Relaxed structures: R-3m CaCN2(01-12) on R-3m Bi2Te2Se(0001)

4 cells of CaCN2(01-12) on 5 of Bi2Te2Se(0001), with [2-1-10] along [10-10]; the film is strained by +1.7% and +0.1% in the plane and +0.6% along its normal. The learned potential PET-MAD placed the film on the substrate, for up to three pairs of terminations. DFT then relaxed up to 6 Å on each side of the interface, with the rest of the substrate held and the rest of the film rigid, and the same atoms of each slab alone.

The strained slab of R-3m CaCN2(01-12) alone (28 C, 28 Ca and 56 N atoms), relaxed in r2SCAN+rVV10:
112
Lattice="0 7.4588 0 -10.7658 -3.7294 0 0 0 32" pbc="T T F"
N -9.022 -3.124 6.956
N -9.022 0.605 6.956
N -3.639 0.605 6.955
N -3.639 4.335 6.955
Ca -10.475 -1.26 7.339
Ca -5.092 -1.26 7.338
C -7.849 0.604 7.289
C -2.467 0.605 7.288
Ca -10.475 2.469 7.339
Ca -5.092 2.469 7.338
C -7.849 4.334 7.289
C -2.467 4.334 7.288
N -6.66 0.604 7.636
N -1.277 0.604 7.636
N -6.66 4.333 7.636
N -1.277 4.333 7.636
N -10.324 -1.258 9.73
N -4.941 -1.258 9.73
N -10.324 2.471 9.73
N -4.941 2.471 9.73
Ca -6.493 0.603 10.126
Ca -1.11 0.602 10.126
Ca -6.493 4.332 10.126
Ca -1.11 4.332 10.126
C -9.182 -1.263 10.181
C -3.799 -1.263 10.181
C -9.182 2.467 10.181
C -3.799 2.467 10.181
N -8.037 -1.268 10.627
N -8.037 2.462 10.627
N -2.655 2.462 10.627
N -2.655 6.191 10.627
N -6.136 0.645 12.545
N -0.753 0.645 12.545
N -6.136 4.375 12.545
N -0.753 4.375 12.545
C -10.409 -3.177 13.063
Ca -7.718 -1.308 13.063
C -10.409 0.553 13.063
C -5.027 0.553 13.063
Ca -7.718 2.421 13.063
Ca -2.335 2.421 13.063
C -5.027 4.282 13.063
Ca -2.335 6.151 13.063
N -9.3 0.464 13.582
N -3.917 0.464 13.582
N -9.3 4.193 13.582
N -3.917 4.193 13.582
N -7.387 -1.219 15.481
N -7.387 2.51 15.481
N -2.004 2.51 15.481
N -2.004 6.239 15.481
C -6.277 -1.312 15.999
Ca -8.968 0.557 15.999
Ca -3.585 0.557 15.999
C -6.277 2.417 15.999
C -0.894 2.417 15.999
Ca -8.968 4.286 15.999
Ca -3.585 4.286 15.999
C -0.894 6.147 15.999
N -10.551 -1.401 16.517
N -5.168 -1.401 16.517
N -10.551 2.328 16.517
N -5.168 2.328 16.517
N -8.638 0.645 18.417
N -3.255 0.645 18.417
N -8.638 4.375 18.417
N -3.255 4.375 18.417
Ca -10.219 -1.308 18.935
Ca -4.836 -1.308 18.935
C -7.528 0.553 18.935
C -2.145 0.553 18.935
Ca -10.219 2.421 18.935
Ca -4.836 2.421 18.935
C -7.528 4.282 18.935
C -2.145 4.282 18.935
N -6.418 0.464 19.453
N -1.036 0.464 19.453
N -6.418 4.193 19.453
N -1.036 4.193 19.453
N -9.886 -1.353 21.376
N -4.503 -1.353 21.376
N -9.886 2.377 21.376
N -4.503 2.377 21.376
C -8.748 -1.356 21.835
C -8.748 2.373 21.835
C -3.365 2.373 21.835
C -3.365 6.103 21.835
Ca -6.056 0.51 21.889
Ca -0.673 0.51 21.889
Ca -6.056 4.24 21.889
Ca -0.673 4.24 21.889
N -7.612 -1.355 22.295
N -7.612 2.374 22.295
N -2.23 2.374 22.295
N -2.23 6.103 22.295
N -5.855 0.51 24.393
N -0.472 0.51 24.393
N -5.855 4.24 24.393
N -0.472 4.24 24.393
Ca -7.429 -1.351 24.693
Ca -7.429 2.378 24.693
Ca -2.046 2.378 24.693
Ca -2.046 6.107 24.693
C -10.055 -3.216 24.767
C -10.055 0.513 24.767
C -4.672 0.513 24.767
C -4.672 4.242 24.767
N -8.888 0.515 25.111
N -3.505 0.515 25.111
N -8.888 4.244 25.111
N -3.505 4.244 25.111
